Relaxed point defects in Sc3Al5O12 (Ia-3d)

Each is one defect in a periodic cell, named by the atoms that it adds and removes. Nearby atoms may have rearranged, and its site needn't be the most stable one. Unless it was free, the lattice is the bulk crystal's, which may come from another functional.

One Sc vacancy (Al20O48Sc11, charge -3), relaxed in r2SCAN:
79
Lattice="5.8353 5.8353 -5.8353 5.8353 5.8353 5.8353 5.8353 -5.8353 -5.8353" pbc="T T T"
O 11.2 0.749 -10.02
Al 10.301 -0.002 -8.758
O 12.838 2.464 -8.452
O 9.094 1.156 -8.139
Al 11.673 2.936 -7.3
O 8.125 3.207 -6.998
O 7.609 -0.309 -6.495
O 6.485 -4.068 -6.204
O 11.027 1.759 -6.173
O 12.301 4.075 -6.129
Al 8.77 -1.462 -5.868
Al 8.753 4.377 -5.858
Al 5.847 -5.814 -5.815
Sc 8.767 1.451 -5.841
Sc 14.605 4.382 -5.837
O 6.467 1.759 -5.55
O 7.587 5.528 -5.386
O 9.906 -0.326 -5.18
O 13.445 6.141 -5.185
O 8.106 -2.555 -4.691
O 13.961 2.626 -4.681
O 9.398 3.249 -4.682
Sc 5.87 -3.005 -4.353
Al 5.838 2.897 -4.379
Sc 11.658 2.918 -4.376
O 6.169 -0.587 -4.081
O 11.959 0.653 -4.066
O 11.331 5.216 -4.079
O 9.226 7.097 -3.672
O 8.466 1.144 -3.574
O 14.93 4.677 -3.541
O 4.653 2.273 -3.258
O 7.003 3.37 -3.228
O 12.817 8.097 -3.23
Sc 4.377 -0.001 -2.922
Al 7.317 -0.002 -2.922
Sc 10.212 -0.001 -2.921
Al 2.921 2.914 -2.913
Al 8.743 2.941 -2.9
Al 10.124 5.835 -2.921
Sc 13.13 5.834 -2.922
O 4.653 -2.276 -2.586
O 10.519 2.258 -2.597
O 12.817 3.57 -2.615
O 8.467 -1.147 -2.269
O 2.587 1.158 -2.335
O 9.226 4.571 -2.172
O 6.169 0.582 -1.763
O 11.332 6.453 -1.764
O 5.364 5.085 -1.658
Al 11.657 2.944 -1.462
Sc 5.869 3.005 -1.493
Sc 11.657 8.751 -1.47
O 8.105 2.553 -1.152
O 3.499 3.182 -1.157
O 9.398 8.419 -1.162
O 9.908 0.324 -0.665
O 4.102 -0.337 -0.646
O 7.587 6.14 -0.456
O 11.093 4.069 -0.27
Sc 8.721 4.406 -0.091
Al 5.834 0.008 -0.006
Al 8.77 1.459 0.024
Al 5.846 5.814 -0.028
Al 11.67 5.825 -0.002
Al 8.754 7.291 0.014
Sc 2.886 1.428 0.083
O 5.258 1.765 0.261
O 11.027 9.909 0.329
O 6.483 4.065 0.359
O 9.939 6.171 0.638
O 9.333 2.651 1.148
Al 5.821 2.888 1.454
O 8.421 4.674 2.327
O 4.683 3.576 2.588
Al 2.908 2.892 2.892
Al 8.756 2.918 2.905
Al 7.274 5.834 2.913
O 6.125 5.181 4.059

One Sc vacancy (Al20O48Sc11, charge -2, atomic moments summing to 0.9 μB), relaxed in r2SCAN:
79
Lattice="5.8353 5.8353 -5.8353 5.8353 5.8353 5.8353 5.8353 -5.8353 -5.8353" pbc="T T T"
O 11.216 0.751 -10.009
Al 10.287 -0.001 -8.757
O 12.844 2.452 -8.455
O 9.097 1.155 -8.133
Al 11.668 2.929 -7.301
O 8.125 3.212 -6.995
O 7.603 -0.308 -6.492
O 6.483 -4.063 -6.196
O 11.03 1.752 -6.173
O 12.299 4.071 -6.135
Al 8.762 -1.458 -5.865
Al 8.757 4.377 -5.853
Al 5.844 -5.816 -5.828
Sc 8.765 1.453 -5.845
Sc 14.601 4.379 -5.834
O 6.465 1.762 -5.544
O 7.583 5.533 -5.378
O 9.912 -0.33 -5.188
O 13.439 6.14 -5.187
O 8.107 -2.566 -4.696
O 13.961 2.62 -4.684
O 9.396 3.251 -4.676
Sc 5.872 -2.968 -4.357
Al 5.833 2.904 -4.379
Sc 11.661 2.923 -4.376
O 6.169 -0.599 -4.083
O 11.961 0.655 -4.063
O 11.331 5.211 -4.078
O 9.211 7.086 -3.671
O 8.462 1.143 -3.575
O 14.932 4.678 -3.547
O 4.658 2.271 -3.255
O 7.009 3.383 -3.225
O 12.822 8.098 -3.228
Al 2.923 -2.918 -2.924
Sc 4.376 -0.001 -2.922
Al 7.312 -0.002 -2.922
Sc 10.215 -0.001 -2.922
Al 2.924 2.916 -2.92
Al 8.744 2.927 -2.904
Al 10.143 5.835 -2.922
Sc 13.133 5.834 -2.922
O 4.658 -2.273 -2.589
O 10.511 2.271 -2.593
O 12.823 3.571 -2.615
O 8.462 -1.146 -2.268
O 2.586 1.161 -2.321
O 9.211 4.582 -2.173
O 6.168 0.595 -1.761
O 11.33 6.458 -1.765
O 5.38 5.082 -1.671
Al 11.664 2.944 -1.465
Sc 5.872 2.967 -1.488
Sc 11.661 8.746 -1.466
O 3.511 3.201 -1.164
O 9.396 8.417 -1.168
O 8.106 2.563 -1.148
O 9.912 0.328 -0.654
O 4.098 -0.334 -0.649
O 7.583 6.136 -0.466
O 11.079 4.075 -0.286
Sc 8.718 4.401 -0.05
Al 5.832 0.002 -0.005
Sc 2.883 1.432 0.041
Al 8.762 1.456 0.021
Al 5.844 5.814 -0.016
Al 11.668 5.832 -0.003
Al 8.758 7.291 0.009
O 5.243 1.758 0.278
O 11.03 9.916 0.329
O 6.483 4.061 0.353
O 9.934 6.167 0.641
O 9.346 2.633 1.155
Al 5.829 2.889 1.456
O 8.421 4.672 2.313
O 4.677 3.562 2.585
Al 2.909 2.906 2.896
Al 7.28 5.834 2.913
O 6.126 5.178 4.055

One Al vacancy (Al19O48Sc12, charge -2, atomic moments summing to 0.9 μB), loosely relaxed in r2SCAN:
79
Lattice="5.8353 5.8353 -5.8353 5.8353 5.8353 5.8353 5.8353 -5.8353 -5.8353" pbc="T T T"
O 11.342 0.651 -9.922
Al 10.217 -0.001 -8.754
O 12.825 2.309 -8.418
O 9.087 1.17 -8.108
Al 11.659 2.91 -7.289
O 8.115 3.229 -6.99
O 7.592 -0.33 -6.46
O 12.336 4.086 -6.2
O 6.471 -4.072 -6.144
O 11.025 1.769 -6.142
Al 8.758 -1.461 -5.85
Sc 8.752 1.449 -5.861
Al 8.758 4.364 -5.826
Sc 14.587 4.385 -5.811
Al 5.836 5.834 -5.828
Al 11.671 5.833 -5.834
O 6.499 1.748 -5.474
O 9.914 -0.322 -5.21
O 7.581 5.485 -5.222
O 13.429 6.165 -5.212
O 8.08 -2.536 -4.668
O 13.951 2.605 -4.681
O 9.384 3.224 -4.669
Sc 5.84 -2.942 -4.365
Al 5.823 2.923 -4.383
Sc 11.646 2.994 -4.349
O 6.142 -0.631 -4.07
O 11.982 0.603 -4.08
O 11.478 5.074 -4.125
O 8.965 7.058 -3.653
O 8.441 1.149 -3.556
O 14.922 4.664 -3.565
O 6.989 3.525 -3.255
O 12.846 8.147 -3.272
O 4.67 2.283 -3.245
Al 8.748 -2.916 -2.922
Sc 4.36 -0.001 -2.918
Al 7.292 0 -2.918
Sc 10.219 0.001 -2.918
Al 2.919 2.918 -2.912
Al 8.748 2.917 -2.913
Sc 7.5 5.833 -2.917
Sc 12.96 5.833 -2.922
O 4.67 -2.285 -2.592
O 10.505 2.273 -2.578
O 12.847 3.523 -2.564
O 8.442 -1.149 -2.281
O 2.605 1.159 -2.313
O 8.965 4.614 -2.183
O 6.141 0.63 -1.766
O 5.506 5.183 -1.75
O 11.479 6.595 -1.713
Sc 5.841 2.941 -1.473
Sc 11.647 8.68 -1.488
Al 11.664 2.921 -1.448
O 8.079 2.534 -1.168
O 9.385 8.445 -1.168
O 3.567 3.221 -1.146
O 4.084 -0.341 -0.63
O 9.914 0.322 -0.626
O 7.58 6.186 -0.615
O 11.041 4.089 -0.318
Sc 8.781 4.399 -0.119
Al 8.759 1.46 0.013
Al 5.835 5.836 -0.008
Al 11.67 5.836 -0.001
Al 8.758 7.306 -0.01
Sc 2.947 1.436 0.114
O 5.205 1.745 0.317
O 6.471 4.071 0.307
O 11.025 9.902 0.305
O 9.919 6.175 0.629
O 9.402 2.614 1.144
Al 5.829 2.913 1.446
O 8.44 4.675 2.312
O 4.669 3.562 2.577
Al 8.754 2.916 2.911
Al 7.294 5.835 2.917
O 6.147 5.232 4.079

One interstitial O atom (Al20O49Sc12, charge -2), loosely relaxed in r2SCAN:
81
Lattice="5.8353 5.8353 -5.8353 5.8353 5.8353 5.8353 5.8353 -5.8353 -5.8353" pbc="T T T"
O 11.357 0.432 -9.98
Al 10.158 0.082 -8.603
O 12.785 2.31 -8.521
O 10.187 1.835 -8.436
Al 11.467 2.866 -7.421
O 8.806 0.215 -7.288
O 8.286 3.237 -7.01
O 7.036 -1.141 -6.596
O 12.205 4.037 -6.238
O 6.484 -4.012 -6.118
O 11.033 1.768 -6.064
Al 8.734 -1.344 -6.043
Al 8.819 4.443 -5.863
Sc 14.583 4.385 -5.897
Al 11.66 0.01 -5.811
Sc 8.879 1.542 -5.677
O 6.607 1.696 -5.585
O 13.434 6.098 -5.354
O 7.62 5.53 -5.25
O 9.875 -0.317 -5.094
O 14.027 2.655 -4.763
O 8.363 -2.54 -4.75
O 9.439 3.337 -4.652
Al 5.935 2.896 -4.455
Sc 11.67 2.954 -4.395
Sc 5.536 -3.172 -4.303
O 6.249 -0.464 -4.154
O 11.989 0.672 -4.066
O 11.369 5.22 -4.076
O 14.932 4.761 -3.639
O 9.067 7.018 -3.609
O 8.524 1.231 -3.503
O 4.74 2.347 -3.32
O 7.05 3.567 -3.299
O 12.946 8.063 -3.183
Al 8.752 -2.881 -3.002
Sc 4.441 0.124 -2.993
Sc 7.261 5.841 -2.977
Al 10.196 5.875 -2.959
Al 3.003 -2.78 -2.935
Al 7.338 0.048 -2.943
Sc 10.268 -0.009 -2.909
Al 8.824 2.993 -2.876
O 12.881 3.451 -2.77
Sc 13.103 5.594 -2.792
O 4.756 -1.814 -2.667
O 10.583 2.455 -2.521
O 8.465 -1.134 -2.319
O 2.653 1.213 -2.349
O 9.045 4.753 -2.292
O 6.188 0.708 -1.801
O 5.568 5.191 -1.742
O 11.308 6.467 -1.743
Sc 5.842 2.958 -1.479
Sc 11.7 8.676 -1.493
Al 11.798 3.158 -1.346
O 3.624 3.262 -1.261
O 9.373 8.426 -1.256
O 8.095 2.64 -1.184
O 9.952 0.338 -0.679
O 4.095 -0.208 -0.617
O 7.563 6.19 -0.631
O 10.696 4.004 -0.197
Al 5.851 -0.001 -0.058
Al 8.734 1.449 -0.078
Al 8.744 7.325 -0.078
Sc 2.93 1.567 0.008
Sc 8.688 4.398 0.013
Al 11.569 5.742 0.006
O 11.096 9.837 0.204
O 5.291 1.781 0.321
O 6.463 4.102 0.346
O 9.902 6.244 0.631
O 9.231 2.57 1.142
Al 5.937 2.894 1.488
O 8.383 4.719 2.214
O 4.78 3.534 2.634
Al 8.83 8.781 2.819
Al 7.327 5.908 2.901
O 6.227 5.238 4.063
Al 5.876 5.819 5.791

One interstitial O atom (Al20O49Sc12, charge -1, atomic moments summing to 0.9 μB), loosely relaxed in r2SCAN:
81
Lattice="5.8353 5.8353 -5.8353 5.8353 5.8353 5.8353 5.8353 -5.8353 -5.8353" pbc="T T T"
O 11.365 0.524 -9.976
Al 10.19 0.05 -8.668
O 12.76 2.296 -8.496
O 10.007 1.755 -8.269
O 8.707 0.273 -7.371
Al 11.474 2.857 -7.385
O 8.192 3.263 -7.026
O 7.16 -1.009 -6.508
O 6.49 -3.998 -6.159
O 12.224 4.05 -6.237
O 11.056 1.765 -6.037
Al 8.761 -1.42 -5.949
Al 8.783 4.435 -5.868
Sc 14.599 4.362 -5.905
Sc 8.865 1.539 -5.683
O 6.596 1.701 -5.561
O 13.422 6.128 -5.264
O 7.617 5.551 -5.237
O 9.875 -0.322 -5.129
O 8.294 -2.593 -4.702
O 13.997 2.639 -4.739
O 9.41 3.319 -4.672
Sc 5.699 -3.035 -4.374
Al 5.919 2.899 -4.437
Sc 11.68 2.945 -4.396
O 6.212 -0.51 -4.128
O 11.985 0.642 -4.066
O 11.32 5.217 -4.107
O 14.956 4.747 -3.676
O 9.059 7.007 -3.567
O 8.511 1.212 -3.518
O 4.726 2.331 -3.305
O 7.041 3.559 -3.277
O 12.963 8.06 -3.25
Al 8.758 -2.903 -2.96
Al 2.997 -2.773 -2.951
Sc 4.427 0.099 -2.982
Sc 13.095 5.722 -3.034
Sc 7.273 5.848 -2.962
Al 7.331 0.033 -2.94
Sc 10.266 -0.014 -2.904
Al 8.813 2.972 -2.882
Al 10.198 5.867 -2.932
O 12.878 3.542 -2.755
O 4.74 -1.907 -2.673
O 10.581 2.424 -2.558
O 8.463 -1.146 -2.319
O 2.632 1.22 -2.334
O 9.055 4.728 -2.28
O 6.194 0.695 -1.785
O 5.554 5.195 -1.75
O 11.357 6.485 -1.776
Sc 5.849 2.947 -1.48
Sc 11.761 8.707 -1.49
Al 11.786 3.132 -1.413
O 8.117 2.619 -1.163
O 3.622 3.263 -1.24
O 9.364 8.432 -1.221
O 4.08 -0.244 -0.655
O 9.935 0.321 -0.669
O 7.574 6.174 -0.638
O 10.791 4.056 -0.269
Al 5.832 -0.006 -0.065
Al 8.738 7.316 -0.054
Sc 2.942 1.526 -0.003
Al 8.759 1.453 -0.033
Sc 8.725 4.399 -0.014
Al 5.836 5.834 0.021
Al 11.608 5.799 -0.002
O 11.109 9.853 0.223
O 5.246 1.767 0.322
O 6.465 4.085 0.326
O 9.916 6.234 0.62
O 9.358 2.587 1.144
Al 5.912 2.893 1.471
O 8.399 4.725 2.209
O 4.775 3.529 2.637
Al 8.813 8.791 2.837
Al 7.324 5.9 2.904
O 6.216 5.242 4.07
Al 5.866 5.836 5.8

One interstitial Sc atom (Al20O48Sc13, charge +3), loosely relaxed in r2SCAN:
81
Lattice="5.8353 5.8353 -5.8353 5.8353 5.8353 5.8353 5.8353 -5.8353 -5.8353" pbc="T T T"
O 11.161 0.151 -9.829
O 12.793 2.118 -8.656
Al 10.065 -0.744 -8.552
Sc 10.791 1.592 -8.373
O 9.033 0.796 -8.037
Al 12.253 3.34 -7.363
O 8.319 3.171 -7.067
O 7.525 -0.355 -6.418
O 11.374 1.954 -6.367
O 6.376 -4.099 -6.006
Al 8.847 -1.364 -5.914
O 12.426 4.24 -5.921
Sc 8.61 1.441 -5.815
Al 8.836 4.309 -5.844
Sc 14.577 4.385 -5.802
O 6.535 1.805 -5.56
O 9.964 -0.16 -5.27
O 7.583 5.407 -5.216
O 13.353 6.367 -5.063
O 8.226 -2.578 -4.82
O 13.88 2.447 -4.683
O 9.398 3.137 -4.671
Sc 6.044 -2.507 -4.504
Al 5.847 2.89 -4.391
Sc 11.681 2.943 -4.411
O 6.171 -0.472 -4.128
O 12.013 0.666 -4.082
O 11.302 5.212 -4.04
O 14.686 4.545 -3.784
O 9.071 6.956 -3.61
O 8.471 1.083 -3.46
O 4.663 2.267 -3.26
O 6.997 3.473 -3.19
O 12.725 8.244 -3.223
Sc 10.305 0.095 -2.995
Al 14.497 2.848 -2.998
Sc 7.32 5.676 -3.003
Sc 13.058 5.779 -2.965
Al 7.263 0.028 -2.871
Sc 4.394 0.085 -2.906
Al 8.803 2.86 -2.877
Al 10.187 5.833 -2.887
O 4.984 -2.126 -2.578
O 10.53 2.22 -2.58
O 12.807 3.511 -2.56
O 9.084 4.624 -2.304
O 7.903 -1.468 -2.241
O 2.59 1.226 -2.148
O 11.31 6.541 -1.763
O 6.166 0.691 -1.696
O 5.631 5.462 -1.735
O 3.748 3.726 -1.497
Sc 11.519 8.757 -1.478
Sc 5.952 2.811 -1.413
Al 11.655 2.86 -1.429
O 9.323 8.431 -1.227
O 8.219 2.61 -1.056
O 9.819 0.247 -0.663
O 7.701 6.104 -0.672
O 4.099 -0.314 -0.6
O 11.002 4.108 -0.363
Sc 8.768 4.444 -0.082
Al 5.945 5.933 -0.008
Al 11.658 5.916 -0.047
Al 8.789 7.282 -0.026
Al 11.595 11.592 0.029
Al 5.817 0.1 0.098
Sc 2.829 1.324 0.071
Al 8.826 1.469 0.139
O 5.061 1.857 0.302
O 6.468 4.108 0.292
O 10.985 9.814 0.265
O 9.958 6.194 0.632
O 9.548 2.491 1.429
Al 5.737 3.014 1.441
O 8.469 4.788 2.278
O 4.558 3.678 2.576
Al 2.912 2.848 2.818
Al 8.515 3.099 2.832
Al 7.307 5.911 2.96
O 6.162 5.222 4.083

One interstitial Sc atom (Al20O48Sc13, charge +2, atomic moments summing to 0.9 μB), loosely relaxed in r2SCAN:
81
Lattice="5.8353 5.8353 -5.8353 5.8353 5.8353 5.8353 5.8353 -5.8353 -5.8353" pbc="T T T"
O 11.165 0.133 -9.849
O 12.839 2.13 -8.586
Al 10.061 -0.715 -8.536
Sc 10.801 1.644 -8.488
O 9.029 0.796 -8.05
Al 12.237 3.34 -7.34
O 8.293 3.19 -7.069
O 7.526 -0.364 -6.42
O 11.368 1.951 -6.358
O 6.38 -4.116 -6.036
Al 8.841 -1.375 -5.907
Sc 8.628 1.434 -5.86
O 12.434 4.244 -5.906
Al 8.833 4.312 -5.842
Sc 14.583 4.377 -5.805
O 6.542 1.799 -5.565
O 9.959 -0.164 -5.276
O 7.584 5.409 -5.213
O 13.351 6.362 -5.055
O 8.263 -2.601 -4.818
O 13.889 2.442 -4.681
O 9.394 3.129 -4.682
Sc 6.024 -2.572 -4.484
Al 5.849 2.884 -4.394
Sc 11.676 2.928 -4.423
O 6.167 -0.45 -4.113
O 12.009 0.668 -4.083
O 11.306 5.205 -4.033
O 14.702 4.54 -3.783
O 9.083 6.954 -3.603
O 8.476 1.079 -3.459
O 4.667 2.27 -3.26
O 7.004 3.466 -3.204
O 12.705 8.253 -3.221
Sc 10.297 0.091 -2.998
Al 14.513 2.848 -2.997
Sc 7.318 5.683 -2.983
Al 7.262 0.028 -2.866
Sc 4.417 0.051 -2.916
Al 8.799 2.858 -2.888
Al 10.19 5.826 -2.882
Sc 13.07 5.766 -2.95
O 10.531 2.226 -2.584
O 12.814 3.509 -2.564
O 4.971 -2.075 -2.534
O 9.078 4.62 -2.318
O 7.924 -1.451 -2.221
O 2.599 1.23 -2.144
O 11.315 6.532 -1.759
O 6.174 0.701 -1.682
O 5.642 5.438 -1.741
O 3.742 3.724 -1.493
Sc 11.522 8.739 -1.475
Sc 5.947 2.832 -1.42
Al 11.656 2.872 -1.428
O 9.342 8.424 -1.216
O 8.207 2.608 -1.075
O 9.816 0.253 -0.658
O 7.706 6.09 -0.661
O 4.101 -0.309 -0.574
O 10.975 4.122 -0.398
Sc 8.796 4.422 -0.062
Al 5.941 5.939 -0.023
Al 11.662 5.888 -0.034
Al 8.79 7.274 -0.026
Al 11.6 11.592 0.022
Al 5.817 0.103 0.104
Sc 2.834 1.327 0.075
Al 8.801 1.472 0.126
O 5.066 1.858 0.304
O 6.453 4.109 0.296
O 10.995 9.809 0.255
O 9.961 6.193 0.637
O 9.462 2.544 1.392
Al 5.721 3.022 1.442
O 8.455 4.799 2.281
O 4.554 3.685 2.587
Al 2.908 2.848 2.828
Al 8.489 3.111 2.833
Al 7.307 5.929 2.962
O 6.16 5.228 4.076

One interstitial Al atom (Al21O48Sc12, charge +3), loosely relaxed in r2SCAN:
81
Lattice="5.8353 5.8353 -5.8353 5.8353 5.8353 5.8353 5.8353 -5.8353 -5.8353" pbc="T T T"
O 11.613 0.441 -9.798
Al 10.254 -0.015 -8.726
O 12.715 2.483 -8.698
Al 8.7 2.928 -8.697
O 9.116 1.168 -8.117
Al 11.644 2.934 -7.337
O 8.071 3.279 -6.969
O 7.586 -0.364 -6.47
O 11.037 1.751 -6.199
O 12.353 4.053 -6.195
O 6.275 -3.961 -5.894
Al 8.77 -1.502 -5.863
Al 8.782 4.419 -5.851
Al 11.615 -0.009 -5.783
Sc 8.742 1.457 -5.823
Sc 14.568 4.378 -5.813
Al 11.724 5.78 -5.846
O 6.5 1.741 -5.526
O 7.712 5.779 -5.393
O 9.888 -0.36 -5.154
O 13.411 6.146 -5.173
O 8.319 -2.861 -4.791
O 13.926 2.608 -4.659
O 9.389 3.28 -4.669
Sc 5.445 -2.531 -4.377
Al 5.859 2.893 -4.388
Sc 11.683 2.907 -4.377
O 6.153 -0.601 -4.111
O 11.98 0.663 -4.095
O 11.306 5.203 -4.086
O 8.444 1.177 -3.581
O 14.949 4.702 -3.601
O 4.692 2.264 -3.258
O 8.811 6.883 -3.349
O 7.029 3.519 -3.234
O 12.848 8.09 -3.227
Sc 4.377 0.066 -2.987
Al 14.598 2.974 -2.972
Al 7.307 0.024 -2.941
Sc 10.213 0.023 -2.939
Al 8.809 2.865 -2.908
Al 10.17 5.809 -2.901
Sc 13.13 5.848 -2.93
Al 8.814 8.81 -2.858
O 4.587 -2.203 -2.552
O 10.537 2.235 -2.559
O 12.838 3.554 -2.556
Sc 7.294 5.448 -2.532
O 8.458 -1.138 -2.354
O 2.602 1.193 -2.318
O 9.118 4.588 -2.205
O 6.175 0.653 -1.775
O 11.312 6.518 -1.783
O 5.471 5.122 -1.671
Sc 5.904 2.851 -1.46
Sc 11.695 8.733 -1.457
Al 11.656 2.945 -1.418
O 3.632 3.283 -1.249
O 8.101 2.579 -1.144
O 9.319 8.459 -1.136
O 4.165 -0.364 -0.716
O 9.892 0.297 -0.563
O 7.561 6.151 -0.602
Sc 3.304 1.46 -0.389
O 10.957 4.165 -0.366
Al 11.614 -0.055 -0.056
Al 11.662 5.888 -0.056
Al 8.728 1.448 0.022
Al 8.731 7.306 0.025
Sc 8.686 4.377 0.068
O 5.235 1.726 0.314
O 6.489 4.061 0.339
O 11.11 9.892 0.297
O 9.897 6.175 0.652
O 9.353 2.602 1.193
Al 1.461 1.462 1.46
Al 5.861 2.895 1.47
O 8.412 4.692 2.265
O 4.7 3.482 2.623
Al 7.282 5.859 2.892
O 6.133 5.274 4.057

One interstitial Al atom (Al21O48Sc12, charge +2, atomic moments summing to 0.8 μB), loosely relaxed in r2SCAN:
81
Lattice="5.8353 5.8353 -5.8353 5.8353 5.8353 5.8353 5.8353 -5.8353 -5.8353" pbc="T T T"
O 11.599 0.446 -9.806
Al 10.251 -0.01 -8.729
O 12.724 2.477 -8.682
Al 8.699 2.932 -8.7
O 9.11 1.167 -8.113
Al 11.647 2.929 -7.333
O 8.067 3.275 -6.965
O 7.586 -0.356 -6.475
O 11.033 1.751 -6.192
O 12.358 4.048 -6.192
O 6.281 -3.969 -5.907
Al 8.764 -1.497 -5.861
Al 11.619 -0.013 -5.783
Sc 8.742 1.458 -5.823
Al 8.778 4.415 -5.845
Sc 14.568 4.377 -5.814
Al 11.726 5.783 -5.849
O 6.504 1.744 -5.532
O 7.702 5.763 -5.389
O 9.884 -0.357 -5.151
O 13.415 6.14 -5.167
O 8.311 -2.845 -4.783
O 13.921 2.614 -4.662
O 9.393 3.273 -4.669
Al 7.295 -4.374 -4.377
Sc 5.434 -2.514 -4.376
Al 5.857 2.891 -4.392
Sc 11.683 2.906 -4.377
O 6.174 -0.593 -4.118
O 11.974 0.667 -4.093
O 11.314 5.198 -4.085
O 8.451 1.174 -3.586
O 14.946 4.705 -3.604
O 8.824 6.889 -3.36
O 4.68 2.28 -3.279
O 7.035 3.51 -3.254
O 12.845 8.086 -3.221
Sc 4.375 0.054 -2.971
Al 14.602 2.97 -2.972
Al 7.311 0.027 -2.939
Sc 10.212 0.022 -2.939
Al 8.807 2.863 -2.904
Al 10.174 5.812 -2.907
Sc 13.13 5.848 -2.93
O 10.542 2.231 -2.56
O 12.838 3.558 -2.562
O 4.583 -2.217 -2.534
Sc 7.296 5.433 -2.52
O 8.463 -1.137 -2.354
O 2.578 1.2 -2.324
O 9.136 4.583 -2.22
O 6.199 0.638 -1.762
O 11.313 6.522 -1.788
O 5.455 5.135 -1.668
Sc 5.888 2.86 -1.459
Sc 11.693 8.733 -1.458
Al 11.662 2.943 -1.421
O 3.618 3.301 -1.253
O 8.116 2.559 -1.155
O 9.317 8.463 -1.138
O 4.171 -0.384 -0.699
O 9.891 0.293 -0.563
O 7.555 6.173 -0.597
Sc 3.319 1.457 -0.401
O 10.971 4.171 -0.383
Al 11.657 5.891 -0.053
Al 8.727 1.444 0.021
Al 8.732 7.311 0.025
Sc 8.702 4.378 0.056
O 5.243 1.719 0.337
O 11.109 9.892 0.292
O 6.475 4.073 0.359
O 9.909 6.198 0.638
O 9.348 2.581 1.2
Al 5.864 2.898 1.474
O 8.39 4.679 2.279
O 4.699 3.482 2.626
Al 7.278 5.857 2.891
Al 2.974 2.974 2.973
O 6.127 5.273 4.056
Al 5.781 5.781 5.781

O in place of one Sc atom (Al20O49Sc11, charge +1, atomic moments summing to 1.7 μB), loosely relaxed in r2SCAN:
80
Lattice="5.8353 5.8353 -5.8353 5.8353 5.8353 5.8353 5.8353 -5.8353 -5.8353" pbc="T T T"
O 11.17 0.844 -10.069
Al 10.214 0.049 -8.861
Al 8.745 2.918 -8.74
O 12.844 2.433 -8.456
O 9.108 1.149 -8.099
Al 11.659 2.913 -7.295
O 8.124 3.216 -6.984
O 7.588 -0.298 -6.463
O 6.512 -4.04 -6.188
O 11.055 1.719 -6.176
O 12.29 4.057 -6.129
Al 8.76 -1.446 -5.851
Al 5.831 0.024 -5.817
Sc 8.768 1.462 -5.843
Al 8.751 4.371 -5.832
Sc 14.57 4.374 -5.839
Al 11.656 5.791 -5.798
O 6.467 1.794 -5.498
O 7.557 5.536 -5.352
O 9.94 -0.308 -5.255
O 13.422 6.137 -5.184
O 8.121 -2.567 -4.69
O 13.97 2.619 -4.654
O 9.386 3.254 -4.645
Sc 5.926 -2.882 -4.355
Al 5.736 2.922 -4.414
Sc 11.711 2.93 -4.368
O 6.162 -0.616 -4.064
O 11.96 0.671 -3.999
O 11.335 5.182 -4.043
O 14.924 4.68 -3.555
O 9.182 7.074 -3.638
O 8.406 1.195 -3.542
O 7.004 3.592 -3.265
O 4.709 2.274 -3.197
O 12.821 8.111 -3.213
Al 8.742 -2.907 -2.91
Sc 4.361 -0.052 -2.919
Al 7.292 0.008 -2.9
Sc 10.206 0.002 -2.871
Al 2.934 2.928 -2.901
Al 8.838 2.892 -2.882
Sc 13.117 5.83 -2.892
Al 10.184 5.857 -2.899
O 6.827 4.985 -2.834
O 4.656 -2.275 -2.594
O 10.534 2.288 -2.569
O 12.851 3.588 -2.59
O 8.444 -1.133 -2.258
O 2.613 1.172 -2.278
O 9.233 4.591 -2.149
O 5.608 4.995 -1.994
O 6.153 0.617 -1.721
O 11.338 6.495 -1.741
Al 11.69 2.963 -1.452
Sc 11.674 8.755 -1.458
Sc 5.777 2.724 -1.361
O 8.061 2.588 -1.177
O 3.601 3.258 -1.158
O 9.388 8.421 -1.152
O 9.899 0.356 -0.678
O 4.083 -0.336 -0.626
O 7.579 6.123 -0.428
O 11.034 4.105 -0.312
Al 11.664 0.042 -0.035
Sc 2.846 1.44 0.019
Al 8.717 1.459 -0.007
Sc 8.687 4.419 0.017
Al 8.753 7.295 0.026
Al 5.887 5.863 0.133
O 6.393 4.059 0.305
O 5.209 1.718 0.367
O 10.988 9.97 0.351
O 9.936 6.182 0.673
O 9.323 2.601 1.163
Al 5.822 2.913 1.489
O 8.403 4.673 2.3
O 4.663 3.572 2.61
Al 7.295 5.852 2.955
O 6.133 5.177 4.072
